Relaxed structures from a DFT study of a Ge dangling bond (backed by two Si and one Ge) near the interface of SiO2 on relaxed Si0.25Ge0.75(001)

They can include metastable forms and reference structures, such as a clean host or a free molecule. Learned potentials proposed many of the starting structures, and made any amorphous part.

A periodic cell (Ge70H3O72Si66, charge -1), relaxed in r2SCAN:
211
Lattice="11.2212 0 0 0 11.2212 0 0.0683 0.5976 30.4881" pbc="T T T"
O 10.574 5.56 0.084
O 11.142 0.321 0.337
O 3.573 11.126 0.424
Ge 6.676 1.173 0.494
Ge 1.672 7.422 0.474
O 5.371 9.298 0.451
Si 4.798 4.819 0.702
Si 6.683 6.382 0.714
Si 0.974 1.49 0.801
Si 10.087 10.377 0.815
Si 9.637 4.492 0.879
Si 5.883 8.37 1.71
Si 2.763 0.376 1.808
Ge 5.67 2.936 1.921
Ge 2.91 5.813 1.861
Ge 0.1 8.645 1.95
Ge 8.347 0.186 2.024
Ge 11.053 3.037 2.098
Ge 8.312 5.748 2.311
Ge 4.174 1.601 3.32
Ge 1.458 4.406 3.325
Ge 4.302 7.262 3.277
Ge 7.048 9.818 3.315
Ge 1.584 10.026 3.305
Ge 9.863 7.27 3.412
Ge 9.713 1.595 3.511
Ge 7.015 4.191 3.581
Ge 0.039 0.134 4.742
Si 2.829 3.003 4.749
Si 2.915 8.621 4.737
Ge 5.588 11.305 4.684
Ge 5.57 5.743 4.786
Ge 0.031 5.783 4.772
Si 8.478 8.609 4.817
Si 8.438 2.938 4.983
Ge 1.439 1.593 6.131
Ge 1.475 7.221 6.119
Ge 7.064 7.166 6.14
Ge 6.998 1.485 6.187
Si 4.176 4.359 6.168
Si 9.861 4.378 6.199
Si 4.229 9.97 6.151
Si 9.857 9.976 6.166
Ge 2.847 0.153 7.545
Ge 5.631 8.591 7.535
Ge 0.029 2.98 7.568
Ge 5.588 2.956 7.551
Ge 2.821 5.769 7.561
Ge 8.46 5.761 7.578
Ge 0.029 8.591 7.558
Ge 8.464 11.34 7.58
Ge 4.204 1.574 9.013
Ge 9.844 1.569 8.994
Ge 7.05 4.327 8.985
Ge 1.437 4.358 9.005
Ge 4.225 7.192 8.974
Ge 9.832 7.193 9.006
Ge 7.049 9.948 8.998
Ge 1.455 9.968 9.001
Si 2.843 2.993 10.401
Si 8.468 2.96 10.383
Ge 5.609 5.746 10.379
Ge 11.215 5.737 10.408
Si 2.858 8.579 10.391
Si 8.432 8.585 10.393
Ge 0.025 11.369 10.418
Ge 5.637 11.372 10.408
Si 9.802 9.956 11.742
Ge 1.468 1.603 11.802
Ge 7.082 1.595 11.796
Si 9.818 4.32 11.78
Si 4.211 4.363 11.772
Ge 1.452 7.152 11.764
Ge 7.029 7.176 11.77
Si 4.237 9.956 11.761
Ge 8.422 5.716 13.147
Ge 11.189 8.552 13.09
Ge 5.641 3.037 13.167
Ge 11.241 3 13.222
Ge 2.83 5.715 13.214
Ge 5.59 8.564 13.192
Ge 2.91 11.382 13.162
Ge 8.482 11.356 13.191
Ge 1.401 9.957 14.434
Ge 9.847 7.078 14.547
Ge 4.354 1.572 14.606
Ge 9.845 1.589 14.644
Ge 4.115 7.213 14.646
Ge 7.074 9.924 14.591
Ge 1.46 4.319 14.736
Ge 6.989 4.453 14.68
Si 8.516 8.518 15.917
Si 8.412 3.005 15.987
Si 2.724 8.689 15.951
Ge 5.67 11.268 16.044
Ge 0.113 11.36 15.972
Si 2.876 2.819 16.058
Ge 0.036 5.814 16.137
Ge 5.548 5.925 16.129
Si 10.322 9.507 17.084
Si 2.128 0.749 17.153
Si 0.874 7.851 17.223
Si 7.184 1.5 17.295
Si 4.258 4.281 17.358
Si 7.063 7.378 17.414
Ge 3.861 10.223 17.425
Ge 9.897 4.201 17.48
H 10.911 3.158 17.973
O 8.408 0.888 18.26
O 7.725 6.253 18.383
Si 5.568 2.679 18.514
O 3.294 5.033 18.509
O 6.521 8.541 18.46
O 9.894 9.926 18.631
O 1.843 0.844 18.808
O 1.044 7.729 18.886
O 4.359 1.7 19.045
Si 8.892 5.515 19.22
Si 9.013 11.078 19.346
O 0.883 5.244 19.649
Si 2.908 1.616 19.745
O 9.946 6.65 19.737
Si 2.363 4.625 19.769
O 2.22 3.053 19.936
O 6.326 3.211 19.852
Si 0.327 6.738 19.94
Si 6.665 9.167 19.944
O 7.724 10.379 20.045
O 9.979 0.612 20.439
O 5.231 9.709 20.5
O 8.186 4.885 20.555
Si 6.736 4.284 20.962
O 5.579 5.417 21.018
O 7.154 8.01 20.997
O 3.183 1.005 21.206
O 2.97 5.153 21.164
O 3.985 7.519 21.251
O 0.656 7.185 21.46
Si 4.23 5.984 21.684
Si 4.43 9 21.72
Si 10.556 11.459 21.912
O 10.031 9.95 22.145
O 3.133 9.823 22.201
O 0.941 11.427 22.187
O 6.836 3.498 22.363
Si 2.552 11.333 22.374
Si 6.936 7.987 22.601
O 5.537 8.776 22.919
O 9.908 1.241 23.001
Si 0.505 6.916 23.038
O 6.897 6.467 23.141
O 4.237 5.839 23.301
O 11.016 5.499 23.358
O 8.145 8.662 23.39
Si 9.662 9.146 23.481
O 10.761 8.009 23.716
O 3.082 0.628 23.822
O 1.933 6.994 23.778
Si 6.563 3.049 23.881
O 5.182 2.233 24.041
O 7.712 2.001 24.32
Si 9.324 1.959 24.32
O 9.841 3.467 24.328
Si 3.211 6.301 24.464
Si 10.134 5.005 24.619
Si 7.171 5.919 24.643
O 6.574 4.412 24.782
O 8.773 5.85 24.831
O 9.674 10.088 24.76
Si 4.079 1.378 24.856
O 2.796 5.001 25.317
O 3.918 7.38 25.436
O 9.808 1.236 25.691
O 3.189 2.43 25.693
O 6.516 6.981 25.693
O 4.777 11.587 25.934
O 10.979 5.145 25.986
Si 10.227 10.925 25.98
O 0.621 10.799 26.097
Si 3.219 3.877 26.386
Si 5.183 7.59 26.423
O 5.22 9.159 26.848
O 4.659 4.199 27.044
Si 4.517 10.588 27.198
O 9.587 10.31 27.337
O 2.908 10.446 27.353
Si 1.427 11.041 27.486
O 2.191 3.859 27.609
Si 10.735 5.09 27.574
O 1.33 1.392 27.805
O 5.005 6.718 27.778
O 9.23 5.595 27.925
O 10.946 3.572 28.144
Si 5.239 5.165 28.197
O 6.804 4.766 28.313
O 0.583 6.111 28.252
Si 1.183 2.883 28.383
O 5.045 11.163 28.639
Si 10.302 9.763 28.68
O 0.642 10.236 28.654
O 10.341 8.165 28.859
Si 8.073 5.439 29.043
Si 0.181 7.088 29.488
O 4.522 4.959 29.632
H 7.43 2.317 29.734
O 7.536 6.838 29.715
O 1.569 2.854 29.943
O 9.494 10.402 29.919
O 8.67 4.481 30.226
Si 5.101 11.34 30.277
H 2.743 9.04 30.425

A periodic cell (Ge70H3O72Si66, net moment 1 μB), relaxed in r2SCAN:
211
Lattice="11.2212 0 0 0 11.2212 0 0.0683 0.5976 30.4881" pbc="T T T"
O 10.586 5.552 0.102
O 11.143 0.315 0.349
O 3.577 11.124 0.437
Ge 6.679 1.172 0.498
Ge 1.677 7.42 0.479
O 5.376 9.298 0.457
Si 4.8 4.818 0.707
Si 6.684 6.38 0.72
Si 0.974 1.487 0.805
Si 10.087 10.372 0.821
Si 9.639 4.489 0.887
Si 5.887 8.369 1.713
Si 2.765 0.377 1.815
Ge 5.675 2.935 1.923
Ge 2.912 5.812 1.866
Ge 8.348 0.185 2.029
Ge 0.105 8.642 1.954
Ge 11.054 3.033 2.105
Ge 8.315 5.748 2.317
Ge 4.179 1.601 3.324
Ge 1.462 4.404 3.327
Ge 4.304 7.26 3.281
Ge 7.053 9.817 3.319
Ge 1.587 10.024 3.31
Ge 9.868 7.268 3.415
Ge 9.716 1.592 3.516
Ge 7.018 4.19 3.584
Ge 0.043 0.132 4.744
Si 2.92 8.62 4.741
Ge 5.592 11.303 4.685
Si 2.834 3.003 4.752
Ge 5.574 5.742 4.788
Ge 0.036 5.781 4.773
Si 8.484 8.608 4.82
Si 8.442 2.937 4.985
Ge 1.443 1.592 6.131
Ge 1.479 7.219 6.12
Ge 7.069 7.164 6.14
Ge 7.002 1.483 6.187
Si 4.181 4.359 6.171
Si 9.866 4.377 6.2
Si 4.236 9.969 6.153
Si 9.862 9.975 6.168
Ge 2.853 0.153 7.543
Ge 5.64 8.589 7.537
Ge 0.035 2.979 7.568
Ge 5.594 2.955 7.55
Ge 2.826 5.768 7.561
Ge 8.465 5.761 7.576
Ge 0.035 8.59 7.557
Ge 8.468 11.34 7.578
Ge 4.21 1.573 9.01
Ge 9.847 1.569 8.991
Ge 7.056 4.328 8.982
Ge 1.445 4.356 9.004
Ge 4.23 7.191 8.973
Ge 9.838 7.191 9.004
Ge 7.06 9.946 8.998
Ge 1.461 9.968 8.997
Si 2.851 2.99 10.399
Si 8.475 2.963 10.38
Ge 5.617 5.747 10.374
Ge 11.221 5.735 10.404
Si 2.864 8.579 10.389
Si 8.443 8.584 10.394
Ge 0.032 11.37 10.412
Ge 5.644 11.37 10.403
Si 9.82 9.955 11.742
Ge 1.47 1.604 11.797
Ge 7.089 1.593 11.789
Si 9.825 4.321 11.777
Si 4.22 4.361 11.767
Ge 1.459 7.151 11.758
Ge 7.036 7.176 11.765
Si 4.243 9.956 11.757
Ge 8.43 5.719 13.14
Ge 11.195 8.539 13.095
Ge 5.662 3.046 13.16
Ge 11.248 3.002 13.217
Ge 2.831 5.708 13.204
Ge 5.593 8.565 13.187
Ge 2.912 11.38 13.154
Ge 8.497 11.363 13.181
Ge 1.408 9.959 14.44
Ge 9.846 7.078 14.548
Ge 4.336 1.598 14.587
Ge 9.852 1.595 14.639
Ge 4.148 7.178 14.636
Ge 7.103 9.907 14.569
Ge 1.454 4.334 14.732
Ge 7.007 4.455 14.675
Si 8.521 8.515 15.924
Si 2.684 8.583 15.936
Si 8.439 3.024 15.982
Ge 0.089 11.345 15.971
Ge 5.786 11.363 15.986
Si 2.882 2.863 16.059
Ge 11.249 5.814 16.138
Ge 5.574 5.907 16.135
Ge 3.806 10.367 17.027
Si 2.058 0.841 17.136
Si 10.311 9.505 17.114
Si 7.226 1.555 17.33
Si 0.842 7.834 17.261
Si 4.27 4.295 17.382
Si 7.064 7.381 17.413
Ge 9.906 4.21 17.493
H 10.922 3.164 17.976
O 8.434 0.902 18.268
O 7.739 6.281 18.395
O 6.483 8.552 18.424
Si 5.559 2.668 18.54
O 3.309 5.088 18.502
O 9.877 9.924 18.654
O 1.884 0.776 18.799
O 1.036 7.713 18.911
O 4.383 1.608 18.99
Si 8.886 5.513 19.232
Si 8.997 11.079 19.37
Si 2.94 1.588 19.723
O 0.897 5.227 19.651
O 2.273 3.041 19.815
Si 2.385 4.624 19.753
O 9.951 6.623 19.771
O 6.253 3.184 19.911
Si 6.625 9.167 19.918
Si 0.332 6.712 19.972
O 7.676 10.391 20.02
O 5.164 9.683 20.431
O 9.954 0.615 20.459
O 8.162 4.851 20.533
Si 6.714 4.278 20.987
O 5.578 5.43 21.031
O 7.121 8.017 20.969
O 3.194 1.029 21.202
O 2.985 5.1 21.166
O 3.941 7.504 21.247
O 0.676 7.16 21.481
Si 4.215 5.976 21.696
Si 4.39 8.994 21.69
Si 10.552 11.47 21.932
O 3.102 9.835 22.164
O 10.066 9.948 22.151
O 0.942 11.479 22.174
O 6.841 3.509 22.389
Si 2.549 11.353 22.37
Si 6.916 8.006 22.58
O 5.513 8.798 22.874
O 9.884 1.234 23.02
O 6.886 6.494 23.141
Si 0.5 6.902 23.062
O 4.219 5.843 23.308
O 8.125 8.704 23.345
O 11.026 5.476 23.368
Si 9.653 9.144 23.478
O 10.724 7.981 23.709
O 3.092 0.629 23.814
O 1.922 7.005 23.808
Si 6.557 3.064 23.909
O 5.176 2.245 24.052
Si 9.314 1.955 24.348
O 7.703 2.017 24.353
O 9.849 3.455 24.354
Si 3.205 6.31 24.484
Si 10.134 4.997 24.63
Si 7.169 5.938 24.643
O 6.556 4.438 24.79
O 8.771 5.848 24.812
O 9.668 10.072 24.765
Si 4.075 1.382 24.864
O 2.797 5.01 25.337
O 3.929 7.391 25.438
O 9.795 1.216 25.708
O 3.175 2.433 25.69
O 6.528 7.005 25.694
O 4.767 11.59 25.94
O 10.974 5.155 25.996
Si 10.22 10.906 25.991
O 0.614 10.786 26.104
Si 3.215 3.875 26.397
Si 5.19 7.598 26.431
O 5.219 9.164 26.862
O 4.657 4.185 27.056
Si 4.512 10.592 27.207
O 9.58 10.284 27.343
O 2.904 10.446 27.363
Si 1.42 11.035 27.493
O 2.186 3.854 27.617
Si 10.733 5.09 27.584
O 1.318 1.386 27.808
O 5.01 6.71 27.775
O 9.23 5.597 27.934
O 10.941 3.57 28.148
Si 5.24 5.159 28.201
O 6.804 4.76 28.321
O 0.585 6.106 28.263
Si 1.175 2.877 28.387
O 5.042 11.17 28.646
Si 10.298 9.752 28.691
O 0.636 10.229 28.662
O 10.338 8.155 28.88
Si 8.073 5.436 29.05
Si 0.184 7.082 29.5
O 4.523 4.963 29.638
H 7.438 2.317 29.743
O 7.535 6.835 29.723
O 1.565 2.849 29.948
O 9.492 10.398 29.928
O 8.672 4.48 30.235
Si 5.103 11.341 30.283
H 2.751 9.04 30.438

A periodic cell (Ge70H3O72Si66, charge +1), relaxed in r2SCAN:
211
Lattice="11.2212 0 0 0 11.2212 0 0.0683 0.5976 30.4881" pbc="T T T"
O 10.608 5.54 0.12
O 11.146 0.312 0.358
O 3.584 11.125 0.445
Ge 6.685 1.172 0.497
Ge 1.686 7.423 0.482
O 5.381 9.301 0.46
Si 4.804 4.817 0.71
Si 6.687 6.38 0.722
Si 0.976 1.486 0.808
Si 10.089 10.37 0.825
Si 9.644 4.486 0.892
Si 5.892 8.371 1.712
Si 2.77 0.381 1.817
Ge 5.683 2.935 1.924
Ge 2.917 5.814 1.868
Ge 8.351 0.187 2.03
Ge 0.112 8.643 1.957
Ge 11.057 3.03 2.111
Ge 8.32 5.751 2.319
Ge 4.186 1.605 3.326
Ge 1.466 4.404 3.326
Ge 4.309 7.261 3.282
Ge 7.058 9.819 3.32
Ge 1.593 10.026 3.312
Ge 9.873 7.27 3.416
Ge 9.719 1.591 3.519
Ge 7.026 4.191 3.584
Ge 0.048 0.133 4.744
Si 2.929 8.622 4.741
Ge 5.598 11.305 4.684
Si 2.841 3.007 4.752
Ge 5.581 5.745 4.786
Ge 0.042 5.783 4.772
Si 8.49 8.612 4.82
Si 8.45 2.941 4.988
Ge 1.449 1.596 6.128
Ge 1.485 7.222 6.117
Ge 7.076 7.167 6.138
Ge 7.007 1.486 6.184
Si 4.188 4.364 6.169
Si 9.875 4.381 6.201
Si 4.247 9.97 6.155
Si 9.868 9.979 6.169
Ge 2.86 0.157 7.536
Ge 5.601 2.959 7.547
Ge 5.653 8.591 7.54
Ge 0.045 2.984 7.568
Ge 2.834 5.774 7.558
Ge 8.473 5.766 7.573
Ge 0.042 8.593 7.554
Ge 8.474 11.345 7.575
Ge 4.216 1.577 9.004
Ge 9.852 1.575 8.986
Ge 7.064 4.332 8.976
Ge 1.454 4.363 9.002
Ge 4.238 7.194 8.973
Ge 9.846 7.196 9.001
Ge 7.075 9.95 9.002
Ge 1.469 9.973 8.99
Si 2.86 2.995 10.394
Si 8.483 2.973 10.376
Ge 5.626 5.748 10.373
Ge 11.225 5.739 10.399
Si 2.871 8.587 10.384
Si 8.46 8.586 10.401
Ge 0.038 11.374 10.402
Ge 5.648 11.374 10.395
Ge 1.464 1.619 11.784
Ge 7.098 1.59 11.775
Si 9.831 4.33 11.774
Si 4.229 4.358 11.769
Ge 1.472 7.154 11.751
Ge 7.042 7.181 11.763
Si 4.251 9.96 11.753
Si 9.845 9.959 11.75
Ge 8.434 5.727 13.135
Ge 11.211 8.522 13.108
Ge 2.909 11.393 13.13
Ge 0.03 3.013 13.213
Ge 5.693 3.053 13.157
Ge 2.836 5.71 13.196
Ge 5.598 8.571 13.185
Ge 8.506 11.371 13.17
Ge 1.418 9.986 14.454
Ge 4.311 1.619 14.576
Ge 9.845 1.609 14.626
Ge 9.842 7.083 14.557
Ge 4.171 7.163 14.631
Ge 7.119 9.905 14.558
Ge 1.447 4.357 14.723
Ge 7.018 4.464 14.68
Si 8.518 8.52 15.931
Si 8.458 3.042 15.979
Si 2.671 8.518 15.953
Ge 0.049 11.351 15.97
Ge 5.85 11.412 15.97
Si 2.877 2.906 16.053
Ge 11.244 5.818 16.142
Ge 5.587 5.901 16.144
Ge 3.724 10.493 16.689
Si 1.98 0.925 17.117
Si 10.292 9.514 17.137
Si 0.804 7.834 17.292
Si 7.256 1.605 17.362
Si 4.276 4.302 17.396
Si 7.063 7.386 17.417
Ge 9.916 4.214 17.506
H 10.935 3.163 17.974
O 8.445 0.909 18.274
O 7.757 6.299 18.396
O 6.46 8.56 18.407
O 3.318 5.109 18.501
Si 5.548 2.657 18.561
O 9.86 9.927 18.673
O 1.926 0.714 18.769
O 4.396 1.541 18.937
O 1.019 7.7 18.928
Si 8.879 5.505 19.243
Si 8.98 11.082 19.395
O 0.909 5.205 19.646
Si 2.963 1.556 19.7
O 2.301 3.015 19.728
Si 2.398 4.606 19.745
O 9.955 6.591 19.803
Si 6.598 9.164 19.912
O 6.175 3.162 19.961
Si 0.337 6.683 19.997
O 7.639 10.4 20.007
O 5.122 9.662 20.4
O 9.932 0.618 20.479
O 8.133 4.813 20.506
Si 6.688 4.271 21.007
O 5.576 5.444 21.042
O 7.102 8.016 20.954
O 3.201 1.025 21.185
O 3.001 5.044 21.164
O 3.898 7.487 21.234
O 0.697 7.125 21.495
Si 4.2 5.967 21.702
Si 4.356 8.977 21.675
Si 10.547 11.476 21.952
O 3.076 9.834 22.141
O 10.091 9.944 22.158
O 0.941 11.513 22.16
O 6.845 3.516 22.408
Si 2.546 11.359 22.365
Si 6.9 8.01 22.572
O 5.486 8.788 22.849
O 9.869 1.225 23.041
O 6.891 6.503 23.143
Si 0.491 6.879 23.08
O 4.199 5.849 23.309
O 8.102 8.744 23.313
O 11.031 5.446 23.376
Si 9.642 9.137 23.474
O 10.68 7.944 23.688
O 3.099 0.629 23.801
O 1.904 7.008 23.837
Si 6.55 3.07 23.93
O 5.169 2.25 24.056
Si 9.305 1.945 24.376
O 7.695 2.026 24.375
O 9.859 3.437 24.391
Si 3.197 6.314 24.501
Si 10.136 4.983 24.645
Si 7.169 5.944 24.648
O 6.54 4.451 24.798
O 8.77 5.834 24.808
O 9.672 10.044 24.772
Si 4.071 1.382 24.867
O 2.802 5.011 25.35
O 3.933 7.398 25.438
O 9.774 1.188 25.726
O 3.165 2.43 25.688
O 6.534 7.019 25.694
O 4.759 11.585 25.939
O 10.977 5.167 26.004
Si 10.213 10.881 26.003
O 0.608 10.775 26.113
Si 3.215 3.868 26.405
Si 5.193 7.6 26.436
O 5.218 9.164 26.873
O 4.658 4.168 27.066
Si 4.508 10.591 27.212
O 9.573 10.253 27.351
O 2.9 10.445 27.371
Si 1.414 11.029 27.502
O 2.184 3.847 27.623
Si 10.737 5.093 27.592
O 1.307 1.38 27.815
O 5.012 6.7 27.771
O 9.233 5.601 27.942
O 10.938 3.57 28.152
Si 5.243 5.151 28.202
O 6.808 4.756 28.325
O 0.591 6.105 28.273
Si 1.17 2.873 28.39
O 5.041 11.175 28.649
Si 10.295 9.739 28.703
O 0.632 10.22 28.671
O 10.335 8.145 28.909
Si 8.075 5.436 29.053
Si 0.191 7.075 29.512
O 4.528 4.962 29.643
H 7.449 2.323 29.749
O 7.535 6.834 29.728
O 9.489 10.396 29.936
O 1.562 2.847 29.952
O 8.675 4.483 30.242
Si 5.106 11.342 30.283
H 2.759 9.046 30.45

A periodic cell (Ge70H3O72Si66, charge +1), relaxed in HSE06:
211
Lattice="11.2212 0 0 0 11.2212 0 0.0683 0.5976 30.4881" pbc="T T T"
O 10.589 5.562 0.135
O 11.147 0.304 0.381
Ge 6.688 1.168 0.5
Ge 1.683 7.418 0.493
O 5.387 9.296 0.468
O 3.595 11.117 0.463
Si 4.808 4.825 0.729
Si 6.691 6.378 0.746
Si 0.978 1.479 0.806
Si 10.093 10.361 0.839
Si 9.643 4.494 0.906
Si 5.893 8.371 1.723
Si 2.772 0.381 1.822
Ge 5.685 2.932 1.928
Ge 2.918 5.816 1.883
Ge 8.352 0.185 2.035
Ge 0.116 8.639 1.971
Ge 11.067 3.033 2.112
Ge 8.324 5.752 2.342
Ge 4.185 1.609 3.333
Ge 1.471 4.404 3.337
Ge 4.309 7.267 3.29
Ge 7.062 9.817 3.328
Ge 1.596 10.029 3.32
Ge 9.877 7.274 3.431
Ge 9.721 1.594 3.519
Ge 7.023 4.185 3.593
Ge 0.049 0.137 4.746
Si 2.932 8.628 4.75
Ge 5.599 11.305 4.685
Si 2.844 3.01 4.761
Ge 5.582 5.746 4.788
Ge 0.045 5.782 4.78
Si 8.492 8.614 4.831
Si 8.453 2.94 4.994
Ge 1.45 1.596 6.132
Ge 1.488 7.225 6.122
Ge 7.077 7.166 6.142
Ge 7.008 1.485 6.187
Si 4.19 4.367 6.174
Si 9.876 4.381 6.205
Si 4.249 9.974 6.16
Si 9.871 9.983 6.172
Ge 2.862 0.16 7.54
Ge 5.604 2.962 7.548
Ge 5.654 8.593 7.542
Ge 0.046 2.985 7.57
Ge 2.836 5.777 7.562
Ge 8.475 5.767 7.576
Ge 0.043 8.597 7.558
Ge 8.477 11.347 7.579
Ge 4.218 1.581 9.007
Ge 9.854 1.578 8.99
Ge 7.067 4.334 8.979
Ge 1.456 4.364 9.005
Ge 4.24 7.198 8.976
Ge 9.847 7.2 9.004
Ge 1.472 9.976 8.994
Ge 7.076 9.95 9.003
Si 2.863 2.998 10.398
Si 8.486 2.976 10.378
Ge 11.229 5.743 10.4
Ge 5.629 5.752 10.373
Si 2.873 8.591 10.387
Si 8.46 8.589 10.403
Ge 0.043 11.378 10.405
Ge 5.651 11.376 10.395
Si 9.847 9.962 11.746
Ge 1.468 1.622 11.79
Ge 7.101 1.593 11.774
Si 9.833 4.334 11.772
Si 4.232 4.364 11.767
Ge 1.476 7.158 11.751
Ge 7.043 7.185 11.766
Si 4.254 9.963 11.753
Ge 8.438 5.73 13.135
Ge 11.211 8.527 13.103
Ge 2.914 11.392 13.134
Ge 0.032 3.021 13.212
Ge 5.696 3.058 13.152
Ge 2.842 5.716 13.195
Ge 5.598 8.576 13.187
Ge 8.511 11.373 13.164
Ge 1.419 9.982 14.452
Ge 4.321 1.626 14.573
Ge 9.846 1.613 14.621
Ge 9.845 7.091 14.557
Ge 4.172 7.169 14.636
Ge 7.126 9.911 14.554
Ge 1.45 4.367 14.719
Ge 7.022 4.465 14.679
Si 8.522 8.528 15.93
Si 2.884 2.916 16.041
Si 8.463 3.044 15.979
Si 2.664 8.52 15.956
Ge 0.057 11.357 15.957
Ge 5.866 11.426 15.963
Ge 11.247 5.827 16.137
Ge 5.595 5.905 16.143
Ge 3.722 10.513 16.649
Si 1.985 0.943 17.102
Si 10.298 9.526 17.13
Si 0.8 7.841 17.296
Si 7.259 1.617 17.369
Si 4.28 4.303 17.387
Si 7.075 7.386 17.416
Ge 9.93 4.213 17.499
H 10.949 3.16 17.963
O 8.436 0.927 18.294
O 7.785 6.299 18.378
O 6.47 8.551 18.412
O 3.325 5.111 18.487
Si 5.542 2.661 18.552
O 9.867 9.954 18.657
O 1.932 0.731 18.75
O 4.397 1.537 18.916
O 1.003 7.698 18.93
Si 8.886 5.494 19.236
Si 8.984 11.091 19.397
O 0.923 5.206 19.639
Si 2.97 1.562 19.686
O 2.324 3.025 19.724
Si 2.413 4.614 19.736
O 9.959 6.567 19.816
Si 6.609 9.162 19.912
O 6.149 3.171 19.955
Si 0.338 6.674 20.001
O 7.652 10.392 20.001
O 5.135 9.663 20.392
O 9.936 0.617 20.486
O 8.126 4.793 20.482
Si 6.685 4.263 21.002
O 7.107 8.022 20.959
O 3.015 5.063 21.148
O 5.586 5.443 21.063
O 3.208 1.029 21.168
O 3.924 7.498 21.249
O 0.696 7.112 21.5
Si 4.209 5.974 21.709
Si 4.375 8.992 21.675
Si 10.564 11.488 21.956
O 3.097 9.851 22.137
O 10.113 9.962 22.18
O 0.958 11.523 22.151
O 6.854 3.499 22.393
Si 2.56 11.372 22.356
Si 6.909 8.028 22.575
O 5.505 8.819 22.846
O 9.899 1.243 23.044
Si 0.492 6.88 23.086
O 6.887 6.527 23.154
O 4.185 5.849 23.312
O 8.118 8.755 23.303
O 11.029 5.453 23.39
Si 9.653 9.145 23.482
O 10.688 7.952 23.688
O 3.11 0.647 23.79
O 1.901 7.009 23.846
Si 6.566 3.064 23.918
O 5.202 2.224 24.053
O 7.724 2.041 24.369
Si 9.33 1.951 24.38
O 9.894 3.436 24.415
Si 3.194 6.317 24.508
Si 7.164 5.945 24.647
Si 10.137 4.988 24.658
O 6.536 4.45 24.774
O 8.761 5.82 24.805
O 9.666 10.032 24.792
Si 4.088 1.382 24.863
O 2.806 5.019 25.364
O 3.937 7.397 25.441
O 9.783 1.181 25.725
O 3.199 2.447 25.676
O 6.531 7.009 25.7
O 4.751 11.581 25.943
O 10.963 5.192 26.02
Si 10.212 10.876 26.012
O 0.605 10.76 26.118
Si 3.225 3.873 26.411
Si 5.194 7.601 26.44
O 5.22 9.164 26.87
O 4.656 4.183 27.088
Si 4.506 10.587 27.216
O 9.574 10.264 27.366
O 2.9 10.438 27.373
Si 1.416 11.021 27.5
O 2.186 3.832 27.618
Si 10.73 5.089 27.605
O 1.311 1.373 27.799
O 5.017 6.709 27.777
O 9.23 5.591 27.966
O 10.94 3.56 28.138
Si 5.243 5.166 28.222
O 0.586 6.088 28.298
Si 1.168 2.86 28.379
O 6.803 4.761 28.351
Si 10.301 9.74 28.709
O 0.635 10.224 28.674
O 5.035 11.164 28.655
O 10.349 8.147 28.896
Si 8.072 5.435 29.078
Si 0.186 7.073 29.52
H 7.45 2.321 29.749
O 4.528 4.99 29.661
O 7.535 6.83 29.753
O 1.551 2.827 29.94
O 9.502 10.383 29.949
O 8.674 4.483 30.263
Si 5.108 11.333 30.289
H 2.757 9.036 30.45
